Relaxed structures: P63/mmc CaIn2P2(0001) on I4122 CdAs2(100)

8 cells of CaIn2P2(0001) on 3 of CdAs2(100), with [11-20] along [010]; the film is strained by +0.9% and −0.9% in the plane and +0.1% along its normal. The learned potential PET-MAD placed the film on the substrate, for up to three pairs of terminations. DFT then relaxed up to 6 Å on each side of the interface, with the rest of the substrate held and the rest of the film rigid, and the same atoms of each slab alone.

The interface (72 As, 24 Ca, 36 Cd, 48 In and 48 P atoms), relaxed in r2SCAN+rVV10:
228
Lattice="0 7.9968 0 -14.1025 0 0 0 0 61.44" pbc="T T F"
Cd -14.021 0.507 6.52
Cd -9.32 0.507 6.52
Cd -4.62 0.507 6.52
As -12.112 2.208 6.609
As -7.411 2.208 6.609
As -2.71 2.208 6.609
As -13.511 3.607 8.047
As -8.81 3.607 8.047
As -4.109 3.607 8.047
As -11.251 0.548 8.22
As -6.551 0.548 8.22
As -1.85 0.548 8.22
As -9.939 2.097 9.617
As -5.238 2.097 9.617
As -0.537 2.097 9.617
Cd -11.802 4.062 10.035
Cd -7.101 4.062 10.035
Cd -2.4 4.062 10.035
Cd -13.014 0.09 10.299
Cd -8.313 0.09 10.299
Cd -3.612 0.09 10.299
As -9.995 5.995 10.659
As -5.295 5.995 10.659
As -0.594 5.995 10.659
As -13.515 4.482 12.157
As -8.814 4.482 12.157
As -4.113 4.482 12.157
As -11.165 7.513 12.157
As -6.464 7.513 12.157
As -1.763 7.513 12.157
As -12.34 5.998 13.673
As -7.639 5.998 13.673
As -2.938 5.998 13.673
Cd -9.402 0 14.157
Cd -4.701 0 14.157
Cd 0 0 14.157
Cd -10.577 3.998 14.157
Cd -5.876 3.998 14.157
Cd -1.175 3.998 14.157
As -12.34 1.999 14.641
As -7.639 1.999 14.641
As -2.938 1.999 14.641
As -11.165 0.484 16.156
As -6.464 0.484 16.156
As -1.763 0.484 16.156
As -13.515 3.514 16.156
As -8.814 3.514 16.156
As -4.113 3.514 16.156
As -9.989 1.999 17.671
As -5.288 1.999 17.671
As -0.588 1.999 17.671
Cd -12.927 0 18.155
Cd -8.226 0 18.155
Cd -3.526 0 18.155
Cd -11.752 3.998 18.155
Cd -7.051 3.998 18.155
Cd -2.35 3.998 18.155
As -9.989 5.998 18.639
As -5.288 5.998 18.639
As -0.588 5.998 18.639
As -13.515 4.482 20.154
As -8.814 4.482 20.154
As -4.113 4.482 20.154
As -11.165 7.513 20.154
As -6.464 7.513 20.154
As -1.763 7.513 20.154
As -12.34 5.998 21.669
As -7.639 5.998 21.669
As -2.938 5.998 21.669
Cd -9.402 0 22.153
Cd -4.701 0 22.153
Cd 0 0 22.153
Cd -10.577 3.998 22.153
Cd -5.876 3.998 22.153
Cd -1.175 3.998 22.153
As -12.34 1.999 22.637
As -7.639 1.999 22.637
As -2.938 1.999 22.637
As -11.165 0.484 24.153
As -6.464 0.484 24.153
As -1.763 0.484 24.153
As -13.515 3.514 24.153
As -8.814 3.514 24.153
As -4.113 3.514 24.153
As -9.974 1.995 25.681
As -5.29 2.004 25.657
As -0.562 1.974 25.653
Cd -11.699 4.11 26.048
Cd -3.525 0 26.132
Cd -7.013 4.085 26.053
Cd -2.362 3.962 26.17
Cd -8.171 0.073 26.298
Cd -12.81 7.994 26.283
As -0.543 6.031 26.468
As -5.247 6.013 26.571
As -10.027 6.13 26.808
As -13.66 4.236 27.872
As -1.722 7.582 28.013
As -8.651 4.535 28.097
As -4.083 4.538 28.14
As -6.286 7.603 28.124
As -11.329 7.323 28.553
Cd -10.587 2.771 28.934
Cd -5.781 2.529 28.976
Cd -0.826 2.047 29.192
As -12.211 5.231 29.495
As -2.38 5.795 29.456
As -7.692 6.21 29.556
In -2.762 3.001 31.27
In -9.884 7.043 31.325
In -6.449 1.288 31.407
In -13.501 1.188 31.45
In -10.104 2.965 31.62
In -6.471 5.121 31.647
In -2.972 7.062 31.679
In -13.506 5.226 31.765
P -8.746 1.013 32.633
P -5.349 7.215 32.649
P -5.147 3.199 32.66
P -8.874 5.014 32.697
P -12.191 7.245 32.668
P -1.754 1.031 32.791
P -1.729 5.02 32.8
P -12.371 3.13 32.861
Ca -11.13 1.136 34.545
Ca -4.08 1.137 34.497
Ca -7.583 3.073 34.472
Ca -0.587 3.052 34.54
Ca -11.142 5.128 34.528
Ca -4.056 5.126 34.527
Ca -7.628 7.078 34.517
Ca -0.536 7.096 34.511
P -13.469 1.105 36.31
P -6.418 1.105 36.31
P -9.943 3.104 36.31
P -2.892 3.104 36.31
P -13.469 5.103 36.31
P -6.418 5.103 36.31
P -9.943 7.102 36.31
P -2.892 7.102 36.31
In -8.755 1.106 37.487
In -1.704 1.106 37.487
In -12.281 3.105 37.487
In -5.229 3.105 37.487
In -8.755 5.104 37.487
In -1.704 5.104 37.487
In -12.281 7.104 37.487
In -5.229 7.104 37.487
In -8.756 1.111 40.267
In -1.705 1.111 40.267
In -12.282 3.111 40.267
In -5.231 3.111 40.267
In -8.756 5.11 40.267
In -1.705 5.11 40.267
In -12.282 7.109 40.267
In -5.231 7.109 40.267
P -13.47 1.112 41.444
P -6.418 1.112 41.444
P -9.944 3.111 41.444
P -2.893 3.111 41.444
P -13.47 5.11 41.444
P -6.418 5.11 41.444
P -9.944 7.109 41.444
P -2.893 7.109 41.444
Ca -11.121 1.112 43.234
Ca -4.07 1.112 43.234
Ca -7.595 3.111 43.234
Ca -0.544 3.111 43.234
Ca -11.121 5.111 43.234
Ca -4.07 5.111 43.234
Ca -7.595 7.11 43.234
Ca -0.544 7.11 43.234
P -8.771 1.111 45.025
P -1.72 1.111 45.025
P -12.296 3.111 45.025
P -5.245 3.111 45.025
P -8.771 5.11 45.025
P -1.72 5.11 45.025
P -12.296 7.109 45.025
P -5.245 7.109 45.025
In -13.484 1.109 46.201
In -6.433 1.109 46.201
In -9.958 3.108 46.201
In -2.907 3.108 46.201
In -13.484 5.108 46.201
In -6.433 5.108 46.201
In -9.958 7.107 46.201
In -2.907 7.107 46.201
In -13.484 1.105 48.981
In -6.432 1.105 48.981
In -9.958 3.104 48.981
In -2.907 3.104 48.981
In -13.484 5.103 48.981
In -6.432 5.103 48.981
In -9.958 7.102 48.981
In -2.907 7.102 48.981
P -8.771 1.104 50.159
P -1.72 1.104 50.159
P -12.296 3.104 50.159
P -5.245 3.104 50.159
P -8.771 5.103 50.159
P -1.72 5.103 50.159
P -12.296 7.102 50.159
P -5.245 7.102 50.159
Ca -11.116 1.106 51.975
Ca -4.065 1.106 51.975
Ca -7.59 3.106 51.975
Ca -0.539 3.106 51.975
Ca -11.116 5.105 51.975
Ca -4.065 5.105 51.975
Ca -7.59 7.104 51.975
Ca -0.539 7.104 51.975
P -13.457 1.105 53.707
P -6.406 1.105 53.707
P -9.932 3.104 53.707
P -2.881 3.104 53.707
P -13.457 5.104 53.707
P -6.406 5.104 53.707
P -9.932 7.103 53.707
P -2.881 7.103 53.707
In -8.741 1.104 54.957
In -1.69 1.104 54.957
In -12.267 3.103 54.957
In -5.215 3.103 54.957
In -8.741 5.102 54.957
In -1.69 5.102 54.957
In -12.267 7.101 54.957
In -5.215 7.101 54.957

The strained slab of P63/mmc CaIn2P2(0001) alone (24 Ca, 48 In and 48 P atoms), relaxed in r2SCAN+rVV10:
120
Lattice="0 7.9968 0 -14.1025 0 0 0 0 38.4" pbc="T T F"
In -13.622 1.278 7.196
In -6.57 1.28 7.196
In -10.096 2.903 7.195
In -3.044 2.903 7.195
In -13.461 5.091 8.304
In -6.409 5.091 8.304
In -9.935 7.089 8.304
In -2.884 7.09 8.304
P -8.849 4.925 8.807
P -1.798 4.925 8.807
P -12.374 7.255 8.81
P -5.323 7.256 8.809
P -8.79 1.131 8.98
P -1.739 1.131 8.981
P -12.316 3.052 8.98
P -5.264 3.053 8.98
Ca -11.146 1.161 10.734
Ca -4.095 1.161 10.734
Ca -7.621 3.024 10.734
Ca -0.57 3.023 10.734
Ca -11.125 5.026 10.781
Ca -4.073 5.027 10.782
Ca -7.599 7.155 10.782
Ca -0.548 7.155 10.782
P -13.476 1.093 12.546
P -6.425 1.093 12.546
P -9.95 3.092 12.546
P -2.899 3.092 12.546
P -13.476 5.091 12.546
P -6.425 5.091 12.546
P -9.95 7.091 12.546
P -2.899 7.091 12.546
In -8.762 1.094 13.723
In -1.711 1.094 13.723
In -12.288 3.093 13.723
In -5.237 3.093 13.723
In -8.762 5.093 13.723
In -1.711 5.093 13.723
In -12.288 7.092 13.723
In -5.237 7.092 13.723
In -8.764 1.1 16.503
In -1.712 1.1 16.503
In -12.289 3.099 16.503
In -5.238 3.099 16.503
In -8.764 5.098 16.503
In -1.712 5.098 16.503
In -12.289 7.097 16.503
In -5.238 7.097 16.503
P -13.477 1.1 17.68
P -6.426 1.1 17.68
P -9.951 3.099 17.68
P -2.9 3.099 17.68
P -13.477 5.098 17.68
P -6.426 5.098 17.68
P -9.951 7.098 17.68
P -2.9 7.098 17.68
Ca -11.128 1.101 19.47
Ca -4.077 1.101 19.47
Ca -7.603 3.1 19.47
Ca -0.551 3.1 19.47
Ca -11.128 5.099 19.47
Ca -4.077 5.099 19.47
Ca -7.603 7.098 19.47
Ca -0.551 7.098 19.47
P -8.778 1.099 21.261
P -1.727 1.099 21.261
P -12.304 3.099 21.261
P -5.253 3.099 21.261
P -8.778 5.098 21.261
P -1.727 5.098 21.261
P -12.304 7.097 21.261
P -5.253 7.097 21.261
In -13.491 1.097 22.437
In -6.44 1.097 22.437
In -9.966 3.097 22.437
In -2.914 3.097 22.437
In -13.491 5.096 22.437
In -6.44 5.096 22.437
In -9.966 7.095 22.437
In -2.914 7.095 22.437
In -13.491 1.093 25.218
In -6.44 1.093 25.218
In -9.965 3.092 25.218
In -2.914 3.092 25.218
In -13.491 5.091 25.218
In -6.44 5.091 25.218
In -9.965 7.091 25.218
In -2.914 7.091 25.218
P -8.778 1.093 26.395
P -1.727 1.093 26.395
P -12.304 3.092 26.395
P -5.253 3.092 26.395
P -8.778 5.091 26.395
P -1.727 5.091 26.395
P -12.304 7.09 26.395
P -5.253 7.09 26.395
Ca -11.123 1.095 28.212
Ca -4.072 1.095 28.212
Ca -7.598 3.094 28.212
Ca -0.547 3.094 28.212
Ca -11.123 5.093 28.212
Ca -4.072 5.093 28.212
Ca -7.598 7.092 28.212
Ca -0.547 7.092 28.212
P -13.465 1.093 29.943
P -6.413 1.093 29.943
P -9.939 3.093 29.943
P -2.888 3.093 29.943
P -13.465 5.092 29.943
P -6.413 5.092 29.943
P -9.939 7.091 29.943
P -2.888 7.091 29.943
In -8.748 1.092 31.193
In -1.697 1.092 31.193
In -12.274 3.091 31.193
In -5.223 3.091 31.193
In -8.748 5.09 31.193
In -1.697 5.09 31.193
In -12.274 7.09 31.193
In -5.223 7.09 31.193
